Relaxed structures from a DFT study of In on Ta's site in Ta2O5 (C2/c)

They can include metastable forms and reference structures, such as a clean host or a free molecule. Learned potentials proposed many of the starting structures, and made any amorphous part.

A periodic cell (InO50Ta19, charge -2), relaxed in r2SCAN:
70
Lattice="6.4114 -7.3006 0.0282 -7.7548 -2.4335 5.341 -5.068 -7.3006 -5.3974" pbc="T T T"
Ta -0.724 -13.437 -4.123
O -5.528 -6.96 -4.059
Ta -3.627 -10.997 -3.949
In -3.63 -6.129 -3.937
O -1.806 -14.95 -3.367
O -1.778 -10.086 -3.396
O -4.289 -9.452 -2.854
O 2.046 -11.792 -2.819
O -7.168 -9.989 -2.579
O -0.783 -7.561 -2.557
O -0.746 -12.44 -2.541
O -3.269 -11.803 -2.034
O 3.142 -9.36 -1.981
O -3.275 -6.959 -1.911
Ta -1.454 -10.973 -1.454
Ta -7.85 -8.488 -1.459
O -6.093 -12.596 -1.406
Ta -1.46 -6.052 -1.43
Ta -4.364 -13.447 -1.25
Ta 2.087 -10.914 -1.264
O 0.308 -10.2 -1.322
Ta -4.29 -8.501 -1.28
O -6.072 -7.795 -1.342
O 0.334 -5.367 -1.326
Ta 2.109 -6.061 -1.248
O -8.838 -11.845 -0.754
O -2.434 -14.246 -0.688
O -2.455 -9.389 -0.691
O 3.946 -6.946 -0.681
O -2.461 -4.51 -0.687
O -5.016 -14.884 -0.358
O -4.954 -10.006 -0.151
O 1.456 -7.599 -0.166
O -4.965 -5.126 -0.153
O 1.443 -2.729 -0.138
O -7.837 -14.338 0.112
O -1.439 -11.885 0.144
O -7.826 -9.46 0.104
O -1.428 -7.027 0.148
O -1.444 -2.174 0.123
O -10.291 -10.186 0.575
O -3.958 -12.523 0.67
O -3.954 -7.651 0.691
O 2.429 -5.217 0.672
O -3.945 -2.763 0.701
Ta -8.551 -10.959 1.217
Ta -2.108 -8.546 1.235
Ta -8.531 -6.103 1.229
O -6.743 -11.674 1.293
O -6.743 -6.799 1.318
O -0.348 -4.362 1.335
Ta -2.132 -3.663 1.257
Ta -4.98 -10.982 1.413
O -0.333 -9.244 1.361
Ta 1.439 -8.502 1.448
Ta -4.972 -6.094 1.412
O -3.127 -10.074 1.992
O -9.463 -7.604 2.019
O -3.118 -5.22 1.982
O -5.648 -9.464 2.516
O 0.786 -6.969 2.469
O -5.616 -4.612 2.54
O -2.11 -7.573 2.806
O -8.509 -5.098 2.783
O -4.62 -6.965 3.351
O -4.621 -2.083 3.352
Ta -2.777 -10.922 3.942
Ta -2.76 -6.074 3.939
O -0.997 -10.221 4.029
Ta -5.64 -3.626 4.129

A periodic cell (InO50Ta19), relaxed in r2SCAN:
70
Lattice="6.4114 -7.3006 0.0282 -7.7548 -2.4335 5.341 -5.068 -7.3006 -5.3974" pbc="T T T"
Ta -0.791 -13.426 -4.144
O -5.631 -7.043 -4.076
Ta -3.613 -10.968 -3.962
In -3.748 -6.359 -4.019
O -1.849 -14.947 -3.353
O -1.754 -10.075 -3.389
O 2.843 -11.761 -2.875
O -4.282 -9.449 -2.862
O -0.84 -7.438 -2.667
O -7.179 -9.976 -2.562
O -0.721 -12.472 -2.538
O -3.213 -11.814 -2.028
O 3.135 -9.327 -1.949
O -3.305 -6.972 -1.928
Ta -1.451 -10.948 -1.536
O 0.435 -10.345 -1.491
Ta -7.853 -8.46 -1.472
O -6.116 -12.6 -1.402
Ta -1.507 -6.117 -1.355
O 0.273 -5.369 -1.369
Ta -4.311 -8.529 -1.261
O -6.075 -7.788 -1.343
Ta 2.053 -6.046 -1.254
Ta -4.397 -13.432 -1.194
Ta 2.201 -10.866 -1.091
O -8.841 -11.852 -0.765
O -2.418 -9.395 -0.708
O 3.906 -6.946 -0.689
O -2.452 -14.247 -0.621
O -2.43 -4.54 -0.584
O -5.038 -14.858 -0.285
O 1.421 -7.587 -0.159
O -4.938 -5.185 -0.227
O 1.444 -2.752 -0.168
O -4.954 -10.016 -0.146
O -7.844 -14.343 0.124
O -7.803 -9.463 0.081
O -1.369 -11.791 0.163
O -1.408 -7.06 0.189
O -1.457 -2.202 0.151
O -10.28 -10.224 0.523
O -3.934 -12.456 0.633
O -3.963 -2.783 0.645
O -3.947 -7.674 0.687
O 2.412 -5.218 0.663
Ta -8.517 -10.941 1.152
Ta -8.488 -5.902 1.154
O -6.738 -11.705 1.312
Ta -2.124 -8.598 1.264
O -6.793 -6.798 1.309
Ta -2.066 -3.703 1.313
O -0.338 -9.277 1.354
Ta -4.987 -6.125 1.384
O -0.311 -4.397 1.389
Ta -5.001 -10.951 1.451
Ta 1.386 -8.443 1.485
O -3.138 -10.086 2.018
O -3.137 -5.23 1.982
O -9.898 -7.338 2.195
O -5.685 -9.444 2.501
O 0.739 -6.967 2.504
O -5.627 -4.617 2.467
O -2.113 -7.597 2.816
O -8.517 -5.068 2.795
O -4.647 -6.968 3.333
O -4.631 -2.092 3.331
Ta -2.777 -6.103 3.928
Ta -2.775 -10.907 3.999
O -0.985 -10.223 4.053
Ta -5.632 -3.656 4.067

A periodic cell (InO120Ta47, charge -2), relaxed in r2SCAN:
168
Lattice="-12.8228 0 -0.0563 -3.7247 7.3006 -10.7666 -3.7247 -7.3006 -10.7666" pbc="T T T"
O -7.928 0.351 -20.191
O -10.622 -0.356 -19.529
O -13.124 0.254 -18.999
O -15.995 -0.276 -18.74
O -12.084 -2.1 -18.181
O -18.485 0.329 -18.101
Ta -10.243 -1.194 -17.612
Ta -16.665 1.24 -17.619
O -8.467 -0.504 -17.487
O -14.876 1.928 -17.499
Ta -6.685 -1.199 -17.413
Ta -13.108 1.221 -17.426
O -17.665 -2.103 -16.88
O -11.251 0.343 -16.862
O -17.67 2.789 -16.869
O -7.349 -2.715 -16.296
O -13.75 -0.283 -16.304
O -7.353 2.168 -16.283
O -10.249 -2.173 -16.043
O -16.651 0.264 -16.039
O -10.244 2.697 -16.024
O -12.75 -2.8 -15.507
O -12.749 2.081 -15.488
O -6.347 -0.363 -15.446
Ta -10.902 -3.674 -14.921
O -15.547 -1.954 -14.854
Ta -17.318 -1.238 -14.941
Ta -10.911 1.191 -14.916
Ta -17.333 3.638 -14.934
O -9.127 -4.385 -14.832
O -9.13 0.487 -14.823
O -15.554 2.928 -14.838
Ta -7.352 -3.673 -14.725
Ta -13.765 -1.268 -14.728
Ta -7.356 1.192 -14.728
Ta -13.776 3.633 -14.749
O -11.924 -0.348 -14.191
O -11.912 4.499 -14.183
O -5.523 -2.785 -14.148
O -5.513 2.082 -14.139
O -14.403 -4.552 -13.725
O -8.032 -2.17 -13.614
O -14.448 0.263 -13.64
O -8.021 2.697 -13.605
O -14.409 5.12 -13.637
O -17.327 -5.131 -13.379
O -10.893 -2.714 -13.354
O -17.327 -0.277 -13.366
O -17.327 4.602 -13.36
O -10.902 2.146 -13.341
O -7.016 -4.523 -12.784
O -13.395 -2.073 -12.83
O -7.015 0.342 -12.774
O -13.415 2.761 -12.81
O -7.013 5.217 -12.77
Ta -11.587 -6.067 -12.23
O -9.813 -5.355 -12.156
Ta -5.167 -3.627 -12.193
O -16.243 -2.877 -12.194
Ta -11.621 -1.229 -12.234
O -9.82 -0.501 -12.156
Ta -5.173 1.224 -12.2
O -16.219 1.93 -12.158
Ta -11.572 3.654 -12.23
Ta -5.167 6.111 -12.19
Ta -14.438 1.226 -12.073
O -9.797 4.366 -12.138
Ta -14.431 6.112 -12.053
Ta -8.039 -6.057 -12.035
Ta -14.511 -3.728 -12.046
Ta -8.057 -1.199 -12.046
Ta -8.022 3.669 -12.039
O -12.577 -4.523 -11.489
O -6.197 -2.089 -11.46
O -12.603 0.346 -11.489
O -6.186 2.772 -11.461
O -12.573 5.182 -11.519
O -15.154 -5.162 -11.155
O -15.116 4.557 -10.984
O -8.707 -2.694 -10.922
O -15.105 -0.273 -10.948
O -8.696 2.157 -10.929
O -8.706 7.028 -10.931
O -11.552 -7.037 -10.667
O -11.581 -2.156 -10.656
O -11.575 2.689 -10.656
O -5.178 -4.601 -10.631
O -5.176 0.265 -10.628
O -5.177 5.118 -10.638
O -14.019 6.833 -10.201
O -7.73 -5.204 -10.122
O -14.104 -2.795 -10.132
O -7.686 -0.35 -10.099
O -14.092 2.08 -10.122
O -7.684 4.514 -10.095
Ta -5.815 -6.137 -9.521
O -10.48 -4.37 -9.451
Ta -12.267 -3.684 -9.54
Ta -5.849 -1.248 -9.522
O -10.476 0.482 -9.45
Ta -12.253 1.19 -9.547
Ta -5.843 3.625 -9.516
O -10.478 5.345 -9.468
Ta -12.274 6.073 -9.55
In -15.115 -6.145 -9.358
Ta -8.706 -3.681 -9.358
O -4.069 -1.939 -9.427
Ta -15.107 -1.255 -9.386
Ta -8.702 1.192 -9.359
O -4.066 2.921 -9.418
Ta -15.109 3.632 -9.397
Ta -8.719 6.063 -9.359
O -6.863 -2.782 -8.779
O -13.273 -0.347 -8.809
O -6.857 2.079 -8.783
O -13.265 4.498 -8.806
O -13.191 -5.184 -8.743
O -9.367 2.701 -8.257
O -3.028 -4.504 -8.212
O -9.371 -2.161 -8.239
O -2.959 0.263 -8.217
O -2.943 5.136 -8.223
O -12.246 -2.68 -7.982
O -5.846 -0.274 -7.955
O -12.254 2.15 -7.973
O -5.839 4.594 -7.95
O -5.853 -5.136 -7.937
O -8.375 -4.53 -7.413
O -14.758 -2.067 -7.434
O -8.352 0.344 -7.417
O -14.766 2.771 -7.44
Ta -12.917 -1.205 -6.859
Ta -12.927 3.662 -6.865
Ta -6.5 -3.657 -6.842
O -11.143 -0.49 -6.756
Ta -6.511 1.225 -6.834
O -11.149 4.364 -6.771
Ta -2.969 -3.629 -6.661
O -4.756 -2.905 -6.704
Ta -9.365 -1.206 -6.667
O -4.734 1.932 -6.744
Ta -9.372 3.659 -6.678
Ta -2.956 1.225 -6.648
O -7.537 -2.096 -6.096
O -13.94 0.347 -6.119
O -7.524 2.772 -6.107
O -10.049 -2.709 -5.558
O -10.03 2.135 -5.597
O -3.626 -0.273 -5.528
O -12.923 -2.162 -5.283
O -6.507 0.259 -5.269
O -12.925 2.695 -5.294
O -2.608 -2.767 -4.656
O -9.019 -0.35 -4.728
O -2.613 2.081 -4.7
Ta -7.195 -1.247 -4.151
Ta -13.596 1.195 -4.174
O -11.819 0.492 -4.08
O -5.411 -1.943 -4.046
Ta -3.639 -1.235 -3.953
Ta -10.047 1.22 -3.99
O -1.788 -0.344 -3.37
O -8.186 2.077 -3.426
O -4.302 0.27 -2.842
O -7.19 -0.277 -2.586
O -9.695 0.349 -2.063
O -12.484 -0.504 -1.404
O -2.482 0.344 -0.703

A periodic cell (InO120Ta47), relaxed in r2SCAN:
168
Lattice="-12.8228 0 -0.0563 -3.7247 7.3006 -10.7666 -3.7247 -7.3006 -10.7666" pbc="T T T"
O -8.032 0.296 -20.179
In -18.959 0.945 -20.189
O -10.665 -0.356 -19.518
O -13.147 0.256 -18.998
O -16.05 -0.137 -18.835
O -12.096 -2.095 -18.176
O -18.513 0.331 -18.099
Ta -10.254 -1.194 -17.603
O -8.477 -0.51 -17.472
Ta -16.697 1.192 -17.535
O -14.915 1.924 -17.527
Ta -6.704 -1.222 -17.387
Ta -13.134 1.222 -17.432
O -17.669 -2.091 -16.862
O -11.261 0.353 -16.862
O -17.616 2.788 -16.765
O -7.299 2.14 -16.351
O -7.361 -2.722 -16.276
O -13.766 -0.264 -16.292
O -10.261 -2.163 -16.027
O -16.628 0.242 -15.991
O -10.218 2.723 -16.038
O -12.762 -2.784 -15.494
O -12.728 2.089 -15.504
O -6.336 -0.36 -15.433
Ta -10.922 -3.659 -14.912
Ta -17.345 -1.281 -14.896
Ta -10.893 1.213 -14.943
Ta -17.236 3.631 -14.883
O -9.152 -4.386 -14.815
O -15.56 -1.966 -14.833
O -9.113 0.511 -14.846
O -15.497 2.908 -14.805
Ta -13.717 3.647 -14.763
Ta -7.385 -3.682 -14.7
Ta -13.794 -1.265 -14.72
Ta -7.339 1.209 -14.739
O -11.919 -0.33 -14.185
O -11.899 4.515 -14.189
O -5.539 -2.801 -14.122
O -5.497 2.105 -14.134
O -14.417 -4.565 -13.676
O -14.413 5.132 -13.675
O -8.039 -2.165 -13.6
O -14.445 0.272 -13.629
O -8.002 2.72 -13.639
O -10.893 2.158 -13.36
O -17.34 -5.133 -13.346
O -10.902 -2.701 -13.335
O -17.336 -0.282 -13.349
O -17.314 4.633 -13.341
O -7.038 -4.523 -12.764
O -13.395 -2.067 -12.819
O -7.021 0.355 -12.788
O -13.398 2.781 -12.813
O -7.005 5.226 -12.791
Ta -11.62 -1.155 -12.308
Ta -11.609 -6.053 -12.226
Ta -5.185 -3.635 -12.164
O -16.263 -2.876 -12.181
O -9.822 -0.478 -12.171
Ta -5.175 1.233 -12.194
O -16.227 1.953 -12.168
Ta -11.553 3.656 -12.231
Ta -5.167 6.136 -12.174
O -9.838 -5.328 -12.143
Ta -14.442 1.261 -12.076
Ta -8.012 3.671 -12.05
O -9.782 4.378 -12.149
Ta -14.432 6.09 -12.087
Ta -8.079 -6.045 -12.021
Ta -14.536 -3.717 -12.011
Ta -8.053 -1.184 -12.038
O -6.212 -2.086 -11.453
O -12.606 0.367 -11.493
O -6.187 2.781 -11.461
O -12.565 5.189 -11.521
O -12.597 -4.516 -11.411
O -15.172 -5.121 -11.06
O -15.114 4.556 -10.995
O -8.734 -2.678 -10.91
O -15.123 -0.222 -10.938
O -8.694 2.164 -10.943
O -8.73 7.032 -10.93
O -11.547 -7.04 -10.679
O -11.56 2.704 -10.655
O -5.189 -4.601 -10.596
O -11.543 -2.052 -10.637
O -5.179 0.272 -10.622
O -5.188 5.13 -10.637
O -14.094 -2.704 -10.156
O -14.013 6.814 -10.232
O -7.767 -5.2 -10.117
O -7.687 -0.339 -10.097
O -14.083 2.107 -10.12
O -7.689 4.523 -10.105
Ta -12.237 -3.462 -9.617
Ta -12.264 6.068 -9.573
Ta -5.901 -6.13 -9.523
Ta -5.85 -1.235 -9.514
Ta -12.25 1.214 -9.538
Ta -5.843 3.635 -9.513
O -10.542 -4.347 -9.427
O -4.062 -1.93 -9.419
Ta -15.126 -1.181 -9.371
O -10.476 0.499 -9.448
Ta -8.705 1.211 -9.364
O -4.063 2.939 -9.412
Ta -15.109 3.648 -9.395
O -10.489 5.335 -9.444
Ta -8.725 6.056 -9.358
Ta -8.745 -3.657 -9.346
O -6.871 -2.784 -8.787
O -13.273 -0.312 -8.788
O -6.858 2.092 -8.781
O -13.265 4.529 -8.79
O -13.626 -4.895 -8.555
O -15.041 -4.468 -8.306
O -9.372 2.712 -8.252
O -9.378 -2.145 -8.235
O -2.972 0.308 -8.208
O -2.945 5.158 -8.223
O -12.25 -2.624 -7.969
O -12.249 2.174 -7.964
O -5.849 -5.157 -7.935
O -5.846 -0.27 -7.944
O -5.85 4.606 -7.948
O -8.358 -4.524 -7.41
O -14.759 -2.006 -7.397
O -8.348 0.36 -7.417
O -14.767 2.794 -7.428
Ta -6.505 -3.654 -6.865
O -4.638 -3.045 -6.858
Ta -12.925 3.676 -6.852
Ta -12.904 -1.154 -6.823
Ta -6.517 1.245 -6.834
O -11.155 4.394 -6.76
Ta -9.351 -1.18 -6.66
O -11.126 -0.462 -6.734
O -4.74 1.956 -6.73
Ta -9.383 3.668 -6.674
Ta -2.964 1.266 -6.629
Ta -2.853 -3.547 -6.496
O -7.501 -2.085 -6.112
O -13.94 0.377 -6.103
O -7.536 2.782 -6.094
O -10.021 -2.706 -5.575
O -10.045 2.154 -5.579
O -3.619 -0.264 -5.526
O -12.917 -2.15 -5.262
O -6.506 0.279 -5.266
O -12.93 2.717 -5.272
O -2.604 -2.77 -4.718
O -9.012 -0.339 -4.724
O -2.625 2.09 -4.681
Ta -7.183 -1.218 -4.15
Ta -13.595 1.218 -4.158
O -5.396 -1.936 -4.079
O -11.827 0.5 -4.066
Ta -10.057 1.232 -3.98
Ta -3.656 -1.168 -3.919
O -1.795 -0.332 -3.365
O -8.206 2.095 -3.404
O -4.343 0.297 -2.858
O -7.179 -0.257 -2.583
O -9.696 0.349 -2.055
O -12.477 -0.483 -1.373
O -2.518 0.354 -0.713

A periodic cell (InO50Ta19), relaxed in HSE06:
70
Lattice="6.4114 -7.3006 0.0282 -7.7548 -2.4335 5.341 -5.068 -7.3006 -5.3974" pbc="T T T"
Ta -0.807 -13.422 -4.151
O -5.634 -6.986 -4.076
Ta -3.612 -10.964 -3.952
In -3.733 -6.365 -4.005
O -1.752 -10.063 -3.383
O -1.849 -14.945 -3.345
O 2.865 -11.792 -2.858
O -4.273 -9.457 -2.84
O -0.85 -7.434 -2.684
O -0.739 -12.459 -2.561
O -7.195 -9.971 -2.586
O -3.203 -11.806 -2.037
O 3.137 -9.342 -1.962
O -3.298 -6.99 -1.93
Ta -1.456 -10.951 -1.547
O 0.443 -10.373 -1.483
Ta -7.854 -8.467 -1.477
O -6.119 -12.637 -1.393
O -6.077 -7.82 -1.35
Ta -1.51 -6.122 -1.364
O 0.275 -5.402 -1.369
Ta -4.305 -8.533 -1.255
Ta -4.394 -13.443 -1.177
Ta 2.055 -6.051 -1.248
Ta 2.202 -10.869 -1.09
O -8.841 -11.857 -0.755
O -2.419 -9.399 -0.7
O 3.907 -6.96 -0.683
O -2.445 -14.253 -0.616
O -2.426 -4.546 -0.576
O -5.011 -14.852 -0.265
O -4.924 -5.178 -0.206
O -4.944 -10.006 -0.126
O 1.434 -7.577 -0.134
O 1.458 -2.742 -0.142
O -7.87 -14.349 0.101
O -1.381 -11.794 0.148
O -7.823 -9.471 0.061
O -1.47 -2.204 0.13
O -1.426 -7.062 0.168
O -10.275 -10.223 0.513
O -3.935 -12.451 0.626
O -3.967 -2.779 0.625
O -3.949 -7.666 0.68
O 2.401 -5.207 0.655
Ta -8.483 -5.892 1.142
Ta -8.517 -10.937 1.151
O -6.735 -11.671 1.31
Ta -2.13 -8.591 1.26
O -6.784 -6.766 1.303
Ta -2.07 -3.699 1.303
O -0.344 -9.243 1.355
Ta -4.979 -6.119 1.389
O -0.315 -4.368 1.39
Ta -4.998 -10.944 1.452
Ta 1.385 -8.434 1.497
O -3.135 -10.077 2.022
O -3.133 -5.219 1.988
O -9.906 -7.328 2.212
O -5.668 -9.456 2.525
O 0.752 -6.978 2.527
O -5.612 -4.627 2.486
O -2.129 -7.588 2.798
O -8.525 -5.06 2.772
O -4.653 -6.977 3.325
O -4.635 -2.101 3.324
Ta -2.787 -6.106 3.923
Ta -2.782 -10.915 3.988
O -0.987 -10.258 4.054
Ta -5.629 -3.665 4.069

A periodic cell (InO50Ta19, charge -2), relaxed in HSE06:
70
Lattice="6.4114 -7.3006 0.0282 -7.7548 -2.4335 5.341 -5.068 -7.3006 -5.3974" pbc="T T T"
Ta -0.738 -13.43 -4.129
O -5.536 -6.916 -4.06
Ta -3.628 -10.992 -3.944
In -3.62 -6.127 -3.928
O -1.804 -14.947 -3.36
O -1.78 -10.077 -3.391
O 2.063 -11.801 -2.79
O -4.277 -9.457 -2.833
O -0.763 -12.432 -2.561
O -7.182 -9.984 -2.598
O -0.794 -7.556 -2.577
O -3.268 -11.803 -2.044
O 3.139 -9.369 -1.988
O -3.272 -6.972 -1.915
Ta -1.459 -10.98 -1.459
Ta -7.851 -8.496 -1.463
O -6.096 -12.633 -1.404
Ta -1.461 -6.059 -1.434
Ta 2.087 -10.917 -1.254
O 0.307 -10.233 -1.321
Ta -4.285 -8.505 -1.273
O -6.072 -7.828 -1.345
O 0.335 -5.4 -1.327
Ta -4.357 -13.451 -1.243
Ta 2.112 -6.066 -1.241
O -2.428 -14.256 -0.683
O -8.838 -11.852 -0.746
O -2.454 -9.393 -0.683
O 3.947 -6.957 -0.675
O -2.46 -4.519 -0.684
O -4.994 -14.873 -0.342
O -4.94 -9.998 -0.13
O 1.469 -7.591 -0.144
O -4.952 -5.12 -0.133
O 1.457 -2.72 -0.118
O -7.855 -14.344 0.091
O -1.454 -11.891 0.124
O -7.839 -9.471 0.083
O -1.442 -7.033 0.129
O -1.459 -2.177 0.102
O -10.282 -10.185 0.563
O -3.959 -12.516 0.665
O -3.955 -7.641 0.686
O 2.418 -5.205 0.663
O -3.944 -2.756 0.698
Ta -8.549 -10.96 1.213
Ta -2.113 -8.537 1.231
Ta -8.532 -6.098 1.224
Ta -2.137 -3.657 1.249
O -6.738 -11.643 1.295
O -6.742 -6.766 1.317
O -0.351 -4.327 1.334
Ta -4.978 -10.973 1.417
O -0.336 -9.208 1.36
Ta -4.969 -6.087 1.418
Ta 1.442 -8.499 1.451
O -3.124 -10.064 1.998
O -9.451 -7.594 2.024
O -3.117 -5.209 1.987
O -5.632 -9.471 2.538
O 0.799 -6.981 2.491
O -5.602 -4.621 2.555
O -2.124 -7.563 2.789
O -8.523 -5.092 2.763
O -4.623 -6.974 3.345
O -4.621 -2.092 3.347
Ta -2.782 -10.93 3.932
Ta -2.77 -6.078 3.934
O -0.998 -10.256 4.028
Ta -5.638 -3.636 4.127

A periodic cell (InO50Ta19, charge -1, net moment 1 μB), relaxed in HSE06:
70
Lattice="6.4114 -7.3006 0.0282 -7.7548 -2.4335 5.341 -5.068 -7.3006 -5.3974" pbc="T T T"
Ta -0.745 -13.435 -4.12
O -5.535 -6.902 -4.051
Ta -3.616 -10.941 -3.994
In -3.616 -6.17 -3.855
O -1.807 -14.945 -3.353
O -1.782 -10.071 -3.389
O 2.062 -11.799 -2.804
O -4.271 -9.445 -2.836
O -0.789 -12.415 -2.559
O -7.191 -9.996 -2.58
O -0.799 -7.556 -2.575
O -3.283 -11.774 -2.045
O 3.148 -9.372 -1.985
O -3.269 -6.978 -1.88
Ta -1.4 -10.934 -1.453
Ta -7.84 -8.515 -1.476
Ta -1.443 -6.071 -1.419
Ta -4.249 -13.297 -1.342
O -6.059 -12.731 -1.339
Ta 2.124 -10.933 -1.258
O 0.34 -10.212 -1.3
Ta -4.287 -8.516 -1.258
O -6.079 -7.821 -1.343
O 0.341 -5.388 -1.324
Ta 2.113 -6.065 -1.239
O -2.553 -14.302 -0.679
O -8.837 -11.851 -0.747
O -2.45 -9.396 -0.682
O 3.945 -6.952 -0.663
O -2.45 -4.516 -0.675
O -4.983 -14.939 -0.373
O 1.44 -2.709 -0.162
O -4.944 -10.013 -0.133
O 1.467 -7.577 -0.135
O -4.945 -5.124 -0.141
O -7.845 -14.352 0.098
O -1.477 -11.92 0.085
O -7.842 -9.461 0.085
O -1.435 -7.031 0.145
O -1.458 -2.174 0.112
O -10.291 -10.174 0.552
O -3.972 -12.528 0.66
O -3.957 -7.65 0.695
O 2.418 -5.183 0.669
O -3.94 -2.754 0.703
Ta -8.55 -10.95 1.204
Ta -2.12 -8.538 1.245
Ta -8.553 -6.096 1.242
O -6.747 -11.639 1.299
O -6.754 -6.759 1.298
Ta -2.127 -3.669 1.25
Ta -4.982 -10.977 1.426
O -0.334 -9.208 1.361
Ta 1.444 -8.52 1.439
Ta -4.977 -6.089 1.41
O -0.337 -4.317 1.36
O -3.126 -10.071 2
O -9.464 -7.601 2.033
O -3.103 -5.212 1.989
O -5.632 -9.472 2.543
O 0.806 -6.965 2.501
O -5.596 -4.614 2.541
O -2.123 -7.573 2.804
O -8.522 -5.094 2.769
O -4.635 -2.08 3.337
O -4.616 -6.966 3.351
Ta -2.787 -10.922 3.942
Ta -2.792 -6.096 3.941
O -1.001 -10.25 4.019
Ta -5.638 -3.61 4.102

A periodic cell (InO50Ta19), relaxed in DD-RSH-CAM:
70
Lattice="6.4114 -7.3006 0.0282 -7.7548 -2.4335 5.341 -5.068 -7.3006 -5.3974" pbc="T T T"
Ta -0.811 -13.421 -4.158
O -5.632 -6.951 -4.075
In -3.724 -6.362 -4
Ta -3.609 -10.96 -3.944
O -1.751 -10.051 -3.374
O -1.85 -14.939 -3.339
O 2.878 -11.802 -2.845
O -4.26 -9.465 -2.824
O -0.868 -7.423 -2.704
O -0.759 -12.447 -2.582
O -7.21 -9.963 -2.607
O -3.196 -11.804 -2.043
O 3.139 -9.352 -1.97
O -3.301 -7 -1.934
Ta -1.454 -10.952 -1.554
O 0.449 -10.404 -1.48
Ta -7.856 -8.473 -1.484
O -6.121 -12.67 -1.391
O -6.078 -7.852 -1.352
Ta -1.516 -6.128 -1.372
O 0.274 -5.439 -1.366
Ta -4.393 -13.448 -1.168
Ta -4.303 -8.537 -1.249
Ta 2.056 -6.058 -1.24
Ta 2.208 -10.876 -1.087
O -8.842 -11.866 -0.747
O -2.421 -9.407 -0.694
O 3.906 -6.971 -0.677
O -2.441 -14.259 -0.61
O -2.426 -4.556 -0.571
O -4.993 -14.848 -0.249
O -4.907 -5.168 -0.186
O -4.931 -9.995 -0.107
O 1.446 -7.567 -0.111
O 1.472 -2.734 -0.123
O -7.839 -9.48 0.042
O -7.888 -14.36 0.08
O -1.395 -11.799 0.131
O -1.442 -7.071 0.149
O -1.482 -2.21 0.112
O -10.273 -10.218 0.504
O -3.937 -12.449 0.623
O 2.4 -5.198 0.649
O -3.965 -2.774 0.611
O -3.95 -7.658 0.673
Ta -8.522 -10.932 1.143
Ta -8.484 -5.886 1.133
O -6.736 -11.633 1.312
Ta -2.136 -8.584 1.254
O -6.777 -6.729 1.3
Ta -2.07 -3.693 1.294
O -0.349 -9.21 1.358
Ta -4.972 -6.111 1.398
O -0.315 -4.337 1.392
Ta -4.994 -10.938 1.458
Ta 1.387 -8.434 1.506
O -3.135 -10.067 2.027
O -3.13 -5.209 1.995
O -9.905 -7.327 2.224
O -5.654 -9.466 2.544
O 0.767 -6.988 2.547
O -5.597 -4.635 2.505
O -2.145 -7.579 2.781
O -8.539 -5.051 2.752
O -4.655 -6.986 3.319
O -4.636 -2.109 3.318
Ta -2.793 -6.109 3.917
Ta -2.786 -10.92 3.978
O -0.989 -10.291 4.054
Ta -5.628 -3.671 4.077

A periodic cell (InO50Ta19, charge -2), relaxed in DD-RSH-CAM:
70
Lattice="6.4114 -7.3006 0.0282 -7.7548 -2.4335 5.341 -5.068 -7.3006 -5.3974" pbc="T T T"
Ta -0.746 -13.425 -4.136
O -5.54 -6.883 -4.06
Ta -3.624 -10.985 -3.938
In -3.613 -6.126 -3.92
O -1.802 -14.941 -3.353
O -1.779 -10.067 -3.384
O 2.078 -11.811 -2.768
O -4.264 -9.466 -2.814
O -0.78 -12.421 -2.579
O -7.196 -9.977 -2.617
O -0.808 -7.549 -2.597
O -3.267 -11.808 -2.053
O 3.137 -9.376 -1.995
O -3.273 -6.983 -1.921
Ta -1.464 -10.982 -1.467
Ta -7.855 -8.503 -1.47
O -6.099 -12.667 -1.404
Ta -1.469 -6.066 -1.445
O 0.308 -10.265 -1.32
Ta -4.279 -8.508 -1.265
O -6.072 -7.861 -1.346
O 0.333 -5.436 -1.328
Ta -4.351 -13.456 -1.233
Ta 2.094 -10.923 -1.245
Ta 2.116 -6.072 -1.233
O -2.424 -14.265 -0.676
O -8.837 -11.862 -0.739
O -2.453 -9.4 -0.675
O 3.948 -6.966 -0.669
O -2.457 -4.529 -0.677
O -4.978 -14.864 -0.325
O -4.924 -9.988 -0.111
O 1.482 -7.582 -0.124
O -4.938 -5.111 -0.114
O 1.47 -2.712 -0.101
O -7.872 -14.353 0.071
O -1.469 -11.9 0.105
O -7.851 -9.481 0.064
O -1.456 -7.041 0.11
O -1.473 -2.184 0.083
O -10.277 -10.181 0.553
O -3.96 -12.506 0.659
O -3.957 -7.631 0.68
O 2.412 -5.195 0.656
O -3.944 -2.747 0.693
Ta -8.553 -10.958 1.204
Ta -2.119 -8.529 1.225
Ta -8.537 -6.093 1.217
Ta -2.143 -3.651 1.24
O -6.736 -11.61 1.296
O -6.742 -6.733 1.317
O -0.351 -4.294 1.335
Ta -4.971 -10.966 1.425
O -0.337 -9.174 1.36
Ta -4.963 -6.081 1.427
Ta 1.448 -8.496 1.46
O -3.121 -10.054 2.004
O -9.446 -7.583 2.03
O -3.115 -5.199 1.993
O 0.814 -6.992 2.512
O -5.617 -9.48 2.557
O -5.588 -4.63 2.573
O -8.538 -5.082 2.744
O -2.139 -7.553 2.772
O -4.628 -6.984 3.338
O -4.622 -2.101 3.341
Ta -2.788 -10.935 3.923
Ta -2.78 -6.083 3.926
O -0.999 -10.29 4.027
Ta -5.632 -3.642 4.133
